Relaxed structures from a DFT study of Pt on Cu's site at the 1/2⟨110⟩ 60° dislocation in Cu (Fm-3m)

They can include metastable forms and reference structures, such as a clean host or a free molecule. Learned potentials proposed many of the starting structures, and made any amorphous part.

The defect in the dipole's cell (Cu629Pt), relaxed in PBEsol with the first 426 atoms held:
630
Lattice="38.3183 0 -0.6299 1.134 24.7042 0.6525 0 0 7.559" pbc="T T T"
Cu 18.339 0.992 -0.262
Cu 37.302 9.267 -0.253
Cu 22.832 0.849 -0.23
Cu 27.319 0.823 -0.156
Cu 19.851 2.97 -0.183
Cu 34.447 11.239 -0.177
Cu 31.819 0.883 -0.057
Cu 24.316 2.868 -0.147
Cu 28.772 2.868 -0.083
Cu 25.798 4.902 -0.086
Cu 21.376 4.965 -0.121
Cu 16.905 5.121 -0.135
Cu 22.924 6.986 -0.073
Cu 27.272 6.958 -0.053
Cu 31.613 7.018 -0.056
Cu 18.603 7.118 -0.092
Cu 35.933 7.139 -0.117
Cu 33.022 9.123 -0.106
Cu 30.176 11.139 -0.064
Cu 31.607 13.244 -0.091
Cu 33.232 2.956 -0.027
Cu 37.722 3.107 0.033
Cu 30.205 4.933 -0.049
Cu 34.618 5.036 -0.019
Cu 24.434 9.028 -0.037
Cu 28.729 9.04 -0.048
Cu 20.152 9.137 -0.045
Cu 25.911 11.092 -0.016
Cu 21.645 11.161 -0.004
Cu 23.115 13.19 0.03
Cu 27.36 13.18 -0.005
Cu 28.777 15.287 0.007
Cu 30.151 17.4 0.036
Cu 24.568 15.238 0.063
Cu 20.353 15.375 0.083
Cu 25.974 17.339 0.115
Cu 21.868 17.389 0.132
Cu 24.024 19.441 0.17
Cu 28.649 19.459 0.201
Cu 1.882 7.311 0.271
Cu 25.514 21.459 0.269
Cu 22.476 23.546 0.329
Cu 30.078 21.494 0.379
Cu 26.986 23.493 0.387
Cu 31.522 23.528 0.525
Cu 0.779 5.183 0.729
Cu 3.948 3.23 0.837
Cu 20.588 0.906 1.011
Cu 16.083 1.089 0.986
Cu 11.574 1.232 0.953
Cu 8.514 3.272 1.002
Cu 5.376 5.264 1.049
Cu 25.073 0.823 1.06
Cu 22.087 2.905 1.091
Cu 26.544 2.857 1.143
Cu 17.604 3.058 1.067
Cu 13.071 3.241 1.051
Cu 19.151 5.034 1.129
Cu 14.624 5.216 1.125
Cu 9.965 5.306 1.124
Cu 38.073 7.225 1.056
Cu 35.164 9.186 1.094
Cu 33.741 13.292 1.095
Cu 29.57 0.842 1.157
Cu 34.068 0.947 1.237
Cu 31.001 2.902 1.207
Cu 23.59 4.921 1.154
Cu 28.002 4.907 1.194
Cu 32.408 4.977 1.225
Cu 20.756 7.04 1.176
Cu 25.098 6.959 1.198
Cu 29.444 6.98 1.209
Cu 33.777 7.071 1.185
Cu 16.478 7.215 1.163
Cu 8.213 7.37 1.197
Cu 12.332 7.409 1.169
Cu 26.582 9.021 1.222
Cu 22.288 9.067 1.22
Cu 30.876 9.075 1.191
Cu 18.027 9.23 1.212
Cu 13.807 9.441 1.219
Cu 28.043 11.108 1.226
Cu 32.311 11.181 1.15
Cu 29.481 13.21 1.22
Cu 30.89 15.311 1.211
Cu 32.265 17.403 1.168
Cu 35.471 3.026 1.258
Cu 36.843 5.107 1.274
Cu 23.778 11.107 1.253
Cu 19.519 11.247 1.256
Cu 15.279 11.455 1.26
Cu 25.239 13.164 1.277
Cu 20.992 13.262 1.296
Cu 16.753 13.47 1.3
Cu 22.46 15.28 1.336
Cu 26.672 15.254 1.301
Cu 18.243 15.485 1.344
Cu 4.005 7.338 1.35
Cu 23.921 17.324 1.386
Cu 28.05 17.378 1.352
Cu 19.789 17.499 1.393
Cu 15.524 17.684 1.382
Cu 26.353 19.438 1.435
Cu 21.692 19.502 1.432
Cu 17.148 19.687 1.429
Cu 30.935 19.482 1.532
Cu 23.237 21.484 1.509
Cu 18.7 21.659 1.49
Cu 14.21 21.822 1.469
Cu 15.713 23.815 1.548
Cu 27.796 21.473 1.567
Cu 24.729 23.501 1.611
Cu 20.22 23.628 1.573
Cu 32.362 21.517 1.75
Cu 29.252 23.505 1.707
Cu 33.785 23.576 1.852
Cu 1.669 3.186 1.986
Cu 13.827 1.177 2.232
Cu 6.231 3.251 2.2
Cu 3.078 5.236 2.17
Cu 22.832 0.849 2.29
Cu 18.339 0.992 2.257
Cu 19.851 2.97 2.336
Cu 15.343 3.156 2.32
Cu 10.794 3.279 2.294
Cu 37.302 9.267 2.267
Cu 34.447 11.239 2.343
Cu 27.319 0.823 2.363
Cu 24.316 2.868 2.373
Cu 28.772 2.868 2.437
Cu 25.798 4.902 2.434
Cu 21.376 4.965 2.399
Cu 16.905 5.121 2.384
Cu 7.662 5.286 2.365
Cu 12.299 5.29 2.387
Cu 22.924 6.986 2.447
Cu 18.603 7.118 2.427
Cu 35.933 7.139 2.403
Cu 14.389 7.326 2.424
Cu 10.282 7.41 2.438
Cu 33.022 9.123 2.414
Cu 31.607 13.244 2.429
Cu 33.018 15.344 2.383
Cu 31.819 0.883 2.463
Cu 33.232 2.956 2.492
Cu 30.205 4.933 2.47
Cu 34.618 5.036 2.501
Cu 27.272 6.958 2.466
Cu 31.613 7.018 2.463
Cu 6.117 7.343 2.503
Cu 24.434 9.028 2.483
Cu 28.729 9.04 2.472
Cu 20.152 9.137 2.475
Cu 15.915 9.339 2.473
Cu 11.7 9.499 2.49
Cu 25.911 11.092 2.504
Cu 30.176 11.139 2.456
Cu 21.645 11.161 2.515
Cu 17.398 11.351 2.517
Cu 13.156 11.537 2.525
Cu 23.115 13.19 2.549
Cu 27.36 13.18 2.514
Cu 28.777 15.287 2.526
Cu 37.722 3.107 2.552
Cu 18.872 13.364 2.558
Cu 14.627 13.561 2.56
Cu 24.568 15.238 2.583
Cu 20.353 15.375 2.603
Cu 16.121 15.583 2.602
Cu 25.974 17.339 2.635
Cu 30.151 17.4 2.555
Cu 21.868 17.389 2.652
Cu 17.672 17.601 2.65
Cu 24.025 19.441 2.689
Cu 28.649 19.459 2.72
Cu 19.401 19.596 2.692
Cu 14.919 19.76 2.68
Cu 16.449 21.751 2.742
Cu 1.882 7.311 2.79
Cu 25.514 21.459 2.788
Cu 20.964 21.561 2.758
Cu 22.476 23.546 2.849
Cu 17.964 23.725 2.821
Cu 13.468 23.881 2.791
Cu 30.078 21.494 2.898
Cu 26.986 23.493 2.907
Cu 31.522 23.528 3.045
Cu 0.779 5.183 3.249
Cu 3.948 3.23 3.357
Cu 20.588 0.906 3.531
Cu 16.083 1.089 3.505
Cu 11.574 1.232 3.472
Cu 8.514 3.272 3.521
Cu 25.073 0.823 3.579
Cu 22.087 2.905 3.61
Cu 17.604 3.058 3.587
Cu 13.071 3.241 3.571
Cu 19.151 5.034 3.649
Cu 14.624 5.216 3.644
Cu 5.376 5.264 3.569
Cu 9.965 5.306 3.644
Cu 38.073 7.225 3.576
Cu 35.164 9.186 3.614
Cu 33.741 13.292 3.615
Cu 29.57 0.842 3.676
Cu 26.544 2.857 3.662
Cu 31.001 2.902 3.727
Cu 23.59 4.921 3.674
Cu 28.002 4.907 3.713
Cu 32.408 4.977 3.744
Cu 20.756 7.04 3.696
Cu 25.098 6.959 3.718
Cu 29.444 6.98 3.729
Cu 33.777 7.071 3.705
Cu 16.478 7.215 3.683
Cu 8.213 7.37 3.717
Cu 12.332 7.409 3.689
Cu 26.582 9.021 3.741
Cu 22.288 9.067 3.739
Cu 30.876 9.075 3.711
Cu 18.027 9.23 3.732
Cu 13.807 9.441 3.739
Cu 28.043 11.108 3.746
Cu 32.311 11.181 3.669
Cu 29.481 13.21 3.74
Cu 30.89 15.311 3.731
Cu 32.265 17.403 3.688
Cu 34.068 0.947 3.757
Cu 35.471 3.026 3.777
Cu 36.843 5.107 3.793
Cu 23.778 11.107 3.772
Cu 19.519 11.247 3.776
Cu 15.279 11.455 3.779
Cu 25.239 13.164 3.796
Cu 20.992 13.262 3.816
Cu 16.753 13.47 3.819
Cu 26.672 15.254 3.821
Cu 4.005 7.338 3.87
Cu 22.46 15.28 3.855
Cu 18.243 15.485 3.864
Cu 23.921 17.324 3.905
Cu 28.05 17.378 3.872
Cu 19.789 17.499 3.913
Cu 15.524 17.684 3.902
Cu 17.148 19.687 3.948
Cu 26.353 19.438 3.955
Cu 21.692 19.502 3.951
Cu 23.237 21.484 4.028
Cu 18.7 21.659 4.01
Cu 14.21 21.822 3.989
Cu 30.935 19.482 4.052
Cu 27.796 21.473 4.087
Cu 24.729 23.501 4.13
Cu 20.22 23.628 4.093
Cu 15.713 23.815 4.068
Cu 29.252 23.505 4.226
Cu 32.362 21.517 4.27
Cu 33.785 23.576 4.372
Cu 1.669 3.186 4.505
Cu 6.231 3.251 4.719
Cu 3.078 5.236 4.69
Cu 22.832 0.849 4.81
Cu 18.339 0.992 4.777
Cu 13.827 1.177 4.751
Cu 15.343 3.156 4.84
Cu 10.794 3.279 4.814
Cu 37.302 9.267 4.786
Cu 27.319 0.823 4.883
Cu 24.316 2.868 4.892
Cu 19.851 2.97 4.856
Cu 21.376 4.965 4.919
Cu 16.905 5.121 4.904
Cu 7.662 5.286 4.885
Cu 12.299 5.29 4.907
Cu 18.603 7.118 4.947
Cu 35.933 7.139 4.922
Cu 14.389 7.326 4.943
Cu 33.022 9.123 4.934
Cu 34.447 11.239 4.862
Cu 31.607 13.244 4.948
Cu 33.018 15.344 4.902
Cu 31.819 0.883 4.982
Cu 28.772 2.868 4.956
Cu 33.232 2.956 5.012
Cu 25.798 4.902 4.953
Cu 30.205 4.933 4.99
Cu 34.618 5.036 5.02
Cu 22.924 6.986 4.966
Cu 27.272 6.958 4.986
Cu 31.613 7.018 4.983
Cu 6.117 7.343 5.022
Cu 10.282 7.41 4.958
Cu 24.434 9.028 5.003
Cu 28.729 9.04 4.992
Cu 20.152 9.137 4.994
Cu 15.915 9.339 4.992
Cu 11.7 9.499 5.01
Cu 25.911 11.092 5.023
Cu 30.176 11.139 4.975
Cu 21.645 11.161 5.035
Cu 17.398 11.351 5.037
Cu 13.156 11.537 5.045
Cu 27.36 13.18 5.034
Cu 28.777 15.287 5.046
Cu 37.722 3.107 5.072
Cu 23.115 13.19 5.069
Cu 18.872 13.364 5.078
Cu 14.627 13.561 5.08
Cu 24.568 15.238 5.102
Cu 20.353 15.375 5.122
Cu 16.121 15.583 5.122
Cu 30.151 17.4 5.075
Cu 25.974 17.339 5.155
Cu 21.868 17.389 5.172
Cu 17.672 17.601 5.17
Cu 24.024 19.441 5.209
Cu 28.649 19.459 5.24
Cu 19.401 19.596 5.211
Cu 14.919 19.76 5.199
Cu 1.882 7.311 5.31
Cu 25.514 21.459 5.308
Cu 20.964 21.561 5.278
Cu 16.449 21.751 5.262
Cu 17.964 23.725 5.341
Cu 13.468 23.881 5.311
Cu 30.078 21.494 5.418
Cu 22.476 23.546 5.368
Cu 26.986 23.493 5.427
Cu 31.522 23.528 5.564
Cu 0.779 5.183 5.768
Cu 3.948 3.23 5.877
Cu 16.083 1.089 6.025
Cu 11.574 1.232 5.992
Cu 8.514 3.272 6.041
Cu 25.073 0.823 6.099
Cu 20.588 0.906 6.05
Cu 22.087 2.905 6.13
Cu 17.604 3.058 6.107
Cu 13.071 3.241 6.09
Cu 5.376 5.264 6.088
Cu 38.073 7.225 6.096
Cu 35.164 9.186 6.133
Cu 33.741 13.292 6.134
Cu 29.57 0.842 6.196
Cu 26.544 2.857 6.182
Cu 31.001 2.902 6.247
Cu 23.59 4.921 6.194
Cu 28.002 4.907 6.233
Cu 19.151 5.034 6.168
Cu 14.624 5.216 6.164
Cu 9.965 5.306 6.164
Cu 20.756 7.04 6.215
Cu 25.098 6.959 6.237
Cu 29.444 6.98 6.249
Cu 33.777 7.071 6.224
Cu 16.478 7.215 6.202
Cu 8.213 7.37 6.236
Cu 12.332 7.409 6.209
Cu 30.876 9.075 6.231
Cu 32.311 11.181 6.189
Cu 32.265 17.403 6.207
Cu 34.068 0.947 6.277
Cu 35.471 3.026 6.297
Cu 32.408 4.977 6.264
Cu 36.843 5.107 6.313
Cu 26.582 9.021 6.261
Cu 22.288 9.067 6.259
Cu 18.027 9.23 6.251
Cu 13.807 9.441 6.258
Cu 23.778 11.107 6.292
Cu 28.043 11.108 6.265
Cu 19.519 11.247 6.296
Cu 15.279 11.455 6.299
Cu 25.239 13.164 6.316
Cu 29.481 13.21 6.259
Cu 20.992 13.262 6.335
Cu 16.753 13.47 6.339
Cu 26.672 15.254 6.34
Cu 30.89 15.311 6.251
Cu 4.005 7.338 6.389
Cu 22.46 15.28 6.375
Cu 18.243 15.485 6.384
Cu 23.921 17.324 6.425
Cu 28.05 17.378 6.392
Cu 19.789 17.499 6.433
Cu 15.524 17.684 6.422
Cu 26.353 19.438 6.475
Cu 21.692 19.502 6.471
Cu 17.148 19.687 6.468
Cu 23.237 21.484 6.548
Cu 18.7 21.659 6.53
Cu 14.21 21.822 6.509
Cu 30.935 19.482 6.572
Cu 27.796 21.473 6.606
Cu 24.729 23.501 6.65
Cu 20.22 23.628 6.614
Cu 15.713 23.815 6.588
Cu 29.252 23.505 6.746
Cu 32.362 21.517 6.789
Cu 33.785 23.576 6.892
Cu 1.669 3.186 7.025
Cu 6.231 3.251 7.239
Cu 3.078 5.236 7.209
Cu 13.827 1.177 7.271
Cu 10.794 3.279 7.334
Cu 15.343 3.156 7.359
Cu 7.662 5.286 7.405
Cu 12.299 5.29 7.426
Cu 33.018 15.344 7.422
Cu 6.117 7.343 7.542
Cu 14.389 7.326 7.463
Cu 10.282 7.41 7.478
Cu 15.915 9.339 7.512
Cu 11.7 9.499 7.53
Cu 17.398 11.351 7.556
Cu 13.156 11.537 7.565
Cu 18.872 13.364 7.599
Cu 14.627 13.561 7.599
Cu 16.121 15.583 7.641
Cu 17.672 17.601 7.689
Cu 19.401 19.596 7.732
Cu 14.919 19.76 7.72
Cu 20.964 21.561 7.798
Cu 16.449 21.751 7.781
Cu 13.468 23.881 7.83
Cu 17.964 23.725 7.86
Cu 36.319 1.029 0.006
Cu 33.236 19.515 0.436
Cu 34.636 21.572 0.59
Cu 36.042 23.651 0.635
Cu 2.518 1.181 0.717
Cu 37.765 19.653 0.663
Cu 39.141 21.737 0.674
Cu 36.51 17.537 0.844
Cu 7.055 1.24 0.868
Cu 38.007 13.444 0.908
Cu 36.581 11.313 0.997
Cu 35.152 15.407 1.004
Cu 9.596 9.492 1.25
Cu 5.38 9.431 1.329
Cu 6.793 11.528 1.326
Cu 11.033 11.573 1.276
Cu 8.233 13.634 1.325
Cu 12.497 13.624 1.303
Cu 5.416 15.632 1.338
Cu 9.701 15.719 1.334
Cu 13.989 15.658 1.338
Cu 2.457 17.686 1.343
Cu 6.883 17.767 1.325
Cu 3.864 19.811 1.314
Cu 2.229 23.818 1.325
Cu 2.533 11.457 1.441
Cu 3.965 13.557 1.391
Cu 1.1 15.567 1.444
Cu 11.195 17.779 1.36
Cu 8.302 19.842 1.365
Cu 12.706 19.812 1.406
Cu 5.296 21.86 1.352
Cu 9.758 21.886 1.422
Cu 6.734 23.91 1.413
Cu 1.119 9.35 1.524
Cu 11.228 23.915 1.506
Cu 0.258 1.112 1.928
Cu 35.523 19.576 1.856
Cu 36.895 21.655 1.903
Cu 38.297 23.737 1.925
Cu 38.648 17.62 2.029
Cu 4.785 1.221 2.052
Cu 9.319 1.249 2.181
Cu 38.715 11.395 2.162
Cu 37.284 15.492 2.156
Cu 34.386 17.446 2.242
Cu 35.875 13.361 2.262
Cu 36.319 1.028 2.526
Cu 7.492 9.456 2.54
Cu 4.666 11.496 2.633
Cu 8.912 11.563 2.555
Cu 6.103 13.592 2.61
Cu 10.365 13.647 2.569
Cu 7.556 15.701 2.6
Cu 11.847 15.705 2.593
Pt 4.67 17.735 2.604
Cu 13.363 17.744 2.632
Cu 9.028 17.785 2.61
Cu 1.663 19.727 2.578
Cu 10.502 19.839 2.648
Cu 6.113 19.853 2.608
Cu 3.058 21.813 2.588
Cu 7.533 21.887 2.649
Cu 4.481 23.877 2.622
Cu 3.255 9.403 2.669
Cu 1.824 13.511 2.716
Cu 3.234 15.595 2.652
Cu 11.983 21.867 2.71
Cu 8.986 23.923 2.726
Cu 33.236 19.515 2.956
Cu 34.636 21.572 3.109
Cu 2.518 1.181 3.238
Cu 37.765 19.653 3.182
Cu 39.141 21.738 3.193
Cu 36.042 23.652 3.155
Cu 7.055 1.24 3.388
Cu 38.007 13.444 3.428
Cu 36.511 17.537 3.363
Cu 36.582 11.313 3.518
Cu 35.153 15.407 3.524
Cu 5.38 9.431 3.849
Cu 9.596 9.491 3.769
Cu 6.793 11.528 3.846
Cu 11.033 11.573 3.796
Cu 8.233 13.634 3.843
Cu 12.497 13.623 3.822
Cu 2.23 23.818 3.844
Cu 3.964 13.556 3.917
Cu 5.412 15.636 3.891
Cu 9.701 15.719 3.852
Cu 13.989 15.658 3.857
Cu 2.463 17.685 3.902
Cu 6.883 17.767 3.884
Cu 11.195 17.778 3.88
Cu 3.865 19.814 3.87
Cu 8.302 19.843 3.89
Cu 12.706 19.812 3.926
Cu 5.297 21.86 3.877
Cu 9.758 21.886 3.943
Cu 6.734 23.91 3.934
Cu 1.119 9.35 4.044
Cu 2.532 11.456 3.962
Cu 1.101 15.567 3.968
Cu 11.228 23.916 4.026
Cu 0.258 1.113 4.448
Cu 35.523 19.576 4.374
Cu 36.894 21.656 4.422
Cu 38.297 23.737 4.444
Cu 4.785 1.22 4.572
Cu 38.649 17.621 4.551
Cu 9.318 1.248 4.701
Cu 38.716 11.397 4.681
Cu 37.285 15.493 4.678
Cu 35.876 13.362 4.782
Cu 34.386 17.446 4.761
Cu 36.32 1.028 5.045
Cu 7.492 9.457 5.06
Cu 8.913 11.563 5.074
Cu 6.104 13.595 5.131
Cu 10.365 13.647 5.088
Cu 7.56 15.698 5.122
Cu 11.847 15.705 5.112
Cu 9.027 17.784 5.132
Cu 1.659 19.73 5.102
Cu 6.087 19.818 5.131
Cu 3.057 21.811 5.109
Cu 4.481 23.874 5.143
Cu 3.255 9.404 5.189
Cu 4.666 11.498 5.155
Cu 1.827 13.517 5.235
Cu 3.252 15.627 5.175
Cu 4.669 17.73 5.16
Cu 13.363 17.744 5.151
Cu 10.5 19.838 5.169
Cu 7.524 21.877 5.168
Cu 11.982 21.867 5.23
Cu 8.981 23.919 5.246
Cu 33.238 19.515 5.476
Cu 34.636 21.572 5.629
Cu 37.76 19.655 5.702
Cu 39.137 21.74 5.713
Cu 36.042 23.652 5.674
Cu 2.517 1.181 5.757
Cu 7.054 1.239 5.908
Cu 38.01 13.446 5.947
Cu 36.509 17.538 5.881
Cu 36.582 11.313 6.037
Cu 35.151 15.407 6.043
Cu 9.596 9.493 6.289
Cu 11.033 11.573 6.316
Cu 12.497 13.624 6.342
Cu 5.381 9.43 6.369
Cu 6.794 11.529 6.365
Cu 3.966 13.567 6.433
Cu 8.237 13.63 6.363
Cu 5.408 15.661 6.395
Cu 9.705 15.716 6.372
Cu 13.988 15.659 6.377
Cu 2.489 17.686 6.403
Cu 6.852 17.764 6.384
Cu 11.195 17.778 6.4
Cu 3.873 19.784 6.372
Cu 8.291 19.835 6.407
Cu 12.707 19.812 6.445
Cu 5.292 21.85 6.395
Cu 2.229 23.817 6.364
Cu 2.534 11.461 6.481
Cu 1.107 15.572 6.486
Cu 9.752 21.882 6.462
Cu 6.731 23.905 6.453
Cu 11.226 23.914 6.546
Cu 1.119 9.351 6.563
Cu 35.523 19.576 6.896
Cu 36.894 21.656 6.943
Cu 0.258 1.113 6.968
Cu 38.297 23.737 6.966
Cu 4.784 1.22 7.092
Cu 38.645 17.621 7.065
Cu 9.318 1.248 7.22
Cu 38.716 11.397 7.201
Cu 37.284 15.493 7.195
Cu 35.875 13.362 7.301
Cu 34.386 17.446 7.281
Cu 7.492 9.457 7.579
Cu 8.912 11.563 7.596
Cu 6.105 13.594 7.647
Cu 10.365 13.647 7.609
Cu 7.561 15.697 7.634
Cu 11.847 15.705 7.634
Cu 4.669 17.731 7.611
Cu 9.028 17.783 7.647
Cu 1.658 19.727 7.614
Cu 6.086 19.817 7.645
Cu 3.057 21.811 7.625
Cu 3.255 9.404 7.708
Cu 4.667 11.498 7.671
Cu 3.253 15.627 7.689
Cu 13.363 17.744 7.671
Cu 10.5 19.838 7.685
Cu 7.524 21.876 7.688
Cu 11.982 21.867 7.749
Cu 4.48 23.875 7.66
Cu 1.828 13.517 7.755
Cu 8.982 23.918 7.765

The defect in the perfect supercell (Cu242Pt), relaxed in PBEsol with the first 39 atoms held:
243
Lattice="19.6389 0 1.2598 10.9105 18.5157 1.2598 0 0 7.559" pbc="T T T"
Cu 6.546 6.172 1.26
Cu 8.001 8.229 1.26
Cu 7.274 4.115 2.52
Cu 8.728 6.172 2.52
Cu 5.819 8.229 2.52
Cu 10.183 8.229 2.52
Cu 16.002 10.287 2.52
Cu 20.366 10.287 2.52
Cu 17.457 12.344 2.52
Cu 18.912 14.401 2.52
Cu 6.546 6.172 3.78
Cu 8.001 8.229 3.78
Cu 18.184 10.287 3.78
Cu 22.548 10.287 3.78
Cu 19.639 12.344 3.78
Cu 7.274 4.115 5.039
Cu 8.728 6.172 5.039
Cu 5.819 8.229 5.039
Cu 10.183 8.229 5.039
Cu 16.002 10.287 5.039
Cu 20.366 10.287 5.039
Cu 17.457 12.344 5.039
Cu 18.912 14.401 5.039
Cu 6.546 6.172 6.299
Cu 8.001 8.229 6.299
Cu 18.184 10.287 6.299
Cu 22.548 10.287 6.299
Cu 19.639 12.344 6.299
Cu 7.274 4.115 7.559
Cu 8.728 6.172 7.559
Cu 5.819 8.229 7.559
Cu 10.183 8.229 7.559
Cu 16.002 10.287 7.559
Cu 20.366 10.287 7.559
Cu 17.457 12.344 7.559
Cu 18.912 14.401 7.559
Cu 18.184 10.287 8.819
Cu 22.548 10.287 8.819
Cu 19.639 12.344 8.819
Cu 2.197 -0.001 1.26
Cu 6.549 0 1.26
Cu 10.903 0 1.259
Cu 15.234 0 1.276
Cu 3.643 2.059 1.26
Cu 8.002 2.058 1.259
Cu 12.362 2.058 1.258
Cu 16.715 2.095 1.277
Cu 5.093 4.116 1.26
Cu 9.455 4.115 1.259
Cu 13.818 4.118 1.258
Cu 10.909 6.173 1.259
Cu 15.272 6.18 1.259
Cu 12.365 8.229 1.259
Cu 9.456 10.283 1.26
Cu 13.82 10.286 1.26
Cu 10.913 12.335 1.26
Cu 12.368 14.397 1.259
Cu 10.953 18.514 1.277
Cu 4.372 0 2.519
Cu 8.727 0 2.519
Cu 13.079 0.001 2.52
Cu 1.459 2.056 2.519
Cu 5.823 2.058 2.519
Cu 10.182 2.058 2.518
Cu 14.536 2.065 2.522
Cu 18.915 2.06 2.521
Cu 2.911 4.115 2.519
Cu 11.636 4.116 2.518
Cu 15.997 4.126 2.521
Cu 20.367 4.116 2.519
Cu 4.364 6.172 2.52
Cu 13.091 6.173 2.518
Cu 17.456 6.177 2.521
Cu 21.821 6.172 2.52
Cu 14.546 8.232 2.52
Cu 18.911 8.231 2.52
Cu 23.275 8.229 2.52
Cu 7.274 10.284 2.52
Cu 11.64 10.282 2.52
Cu 24.729 10.284 2.52
Cu 8.73 12.338 2.52
Cu 13.094 12.341 2.518
Cu 21.819 12.343 2.52
Cu 26.184 12.338 2.52
Cu 10.19 14.389 2.521
Cu 14.55 14.399 2.518
Cu 23.271 14.398 2.52
Cu 27.639 14.387 2.522
Cu 11.65 16.449 2.523
Cu 29.11 16.419 2.538
Cu 16.005 16.458 2.518
Cu 20.363 16.458 2.52
Cu 24.719 16.453 2.521
Cu 17.458 -0.001 2.553
Cu 2.197 -0.001 3.776
Cu 6.549 0 3.779
Cu 10.904 0 3.779
Cu 15.263 0.003 3.777
Cu 3.643 2.059 3.777
Cu 8.004 2.058 3.779
Cu 12.357 2.061 3.778
Cu 16.724 2.067 3.777
Cu 5.093 4.115 3.779
Cu 9.455 4.115 3.779
Cu 13.814 4.121 3.778
Cu 18.182 4.117 3.779
Cu 10.91 6.172 3.779
Cu 15.272 6.178 3.778
Cu 19.639 6.173 3.779
Cu 12.366 8.227 3.779
Cu 16.729 8.233 3.779
Cu 21.094 8.23 3.779
Cu 9.456 10.283 3.779
Cu 13.82 10.288 3.779
Cu 10.913 12.337 3.779
Cu 15.276 12.344 3.779
Cu 24.003 12.344 3.779
Cu 12.372 14.394 3.779
Cu 16.73 14.4 3.78
Cu 21.092 14.4 3.78
Cu 25.457 14.4 3.779
Cu 13.829 16.455 3.778
Cu 18.182 16.458 3.78
Cu 22.543 16.457 3.78
Cu 26.911 16.455 3.781
Cu 10.924 18.513 3.778
Cu 4.372 0 5.039
Cu 8.726 0 5.038
Cu 13.079 0.001 5.036
Cu 17.458 -0.001 5.003
Cu 1.467 2.062 5.036
Cu 5.823 2.058 5.038
Cu 10.181 2.058 5.039
Cu 14.536 2.065 5.034
Cu 18.914 2.059 5.034
Cu 2.914 4.118 5.039
Cu 11.636 4.117 5.039
Cu 15.996 4.126 5.036
Cu 20.368 4.115 5.039
Cu 4.365 6.173 5.039
Cu 13.091 6.174 5.039
Cu 17.456 6.178 5.037
Cu 21.821 6.172 5.039
Cu 14.546 8.233 5.038
Cu 18.912 8.231 5.039
Cu 23.275 8.229 5.039
Cu 7.274 10.285 5.039
Cu 11.64 10.283 5.038
Cu 24.73 10.286 5.039
Cu 8.73 12.338 5.037
Cu 13.094 12.342 5.04
Cu 21.821 12.344 5.039
Cu 26.185 12.343 5.039
Cu 10.189 14.388 5.036
Cu 14.55 14.399 5.04
Cu 23.275 14.401 5.039
Cu 27.642 14.398 5.038
Cu 11.651 16.449 5.034
Cu 29.102 16.447 5.038
Cu 16.004 16.458 5.04
Cu 20.362 16.458 5.039
Cu 24.728 16.459 5.038
Cu 2.198 0.001 6.298
Cu 6.549 0 6.299
Cu 10.903 0 6.298
Cu 15.234 0.001 6.278
Cu 3.645 2.06 6.298
Cu 8.001 2.058 6.299
Cu 12.362 2.058 6.298
Cu 16.716 2.095 6.278
Cu 5.094 4.116 6.299
Cu 9.455 4.116 6.298
Cu 13.818 4.118 6.298
Cu 18.186 4.128 6.295
Cu 10.909 6.173 6.299
Cu 15.272 6.18 6.298
Cu 19.64 6.178 6.298
Cu 12.365 8.229 6.299
Cu 16.729 8.232 6.298
Cu 21.095 8.232 6.299
Cu 9.456 10.283 6.298
Cu 13.821 10.287 6.299
Cu 10.914 12.335 6.298
Cu 15.276 12.343 6.299
Cu 24.003 12.343 6.299
Cu 12.368 14.397 6.299
Cu 16.731 14.4 6.299
Cu 21.092 14.4 6.299
Cu 25.458 14.4 6.298
Cu 13.825 16.457 6.299
Cu 18.183 16.458 6.299
Cu 22.543 16.457 6.297
Cu 26.91 16.455 6.294
Cu 10.953 18.514 6.279
Cu 29.11 16.418 7.539
Cu 4.373 0 7.558
Cu 8.726 0 7.558
Cu 13.078 -0.001 7.557
Pt 17.458 -0.001 7.557
Cu 1.467 2.063 7.56
Cu 5.822 2.058 7.559
Cu 10.181 2.058 7.558
Cu 14.54 2.063 7.557
Cu 18.938 2.094 7.557
Cu 2.914 4.118 7.559
Cu 11.636 4.116 7.558
Cu 15.997 4.13 7.557
Cu 20.373 4.124 7.558
Cu 4.365 6.173 7.559
Cu 13.091 6.174 7.558
Cu 17.456 6.179 7.559
Cu 21.823 6.175 7.559
Cu 14.546 8.232 7.559
Cu 18.912 8.232 7.559
Cu 23.276 8.23 7.559
Cu 7.273 10.283 7.559
Cu 11.639 10.283 7.559
Cu 24.73 10.285 7.559
Cu 8.729 12.335 7.559
Cu 13.094 12.341 7.559
Cu 21.82 12.343 7.559
Cu 26.184 12.338 7.558
Cu 10.188 14.385 7.559
Cu 14.55 14.4 7.559
Cu 23.272 14.398 7.558
Cu 27.639 14.387 7.555
Cu 11.647 16.451 7.558
Cu 16.004 16.457 7.559
Cu 20.363 16.458 7.558
Cu 24.719 16.453 7.556
Cu 18.185 4.128 8.821
Cu 19.64 6.177 8.819
Cu 16.729 8.232 8.819
Cu 21.094 8.231 8.819
Cu 15.276 12.343 8.818
Cu 24.001 12.341 8.819
Cu 16.731 14.4 8.819
Cu 21.091 14.4 8.818
Cu 25.451 14.391 8.818
Cu 26.887 16.42 8.817
Cu 13.825 16.457 8.818
Cu 18.185 16.458 8.818
Cu 22.54 16.456 8.818
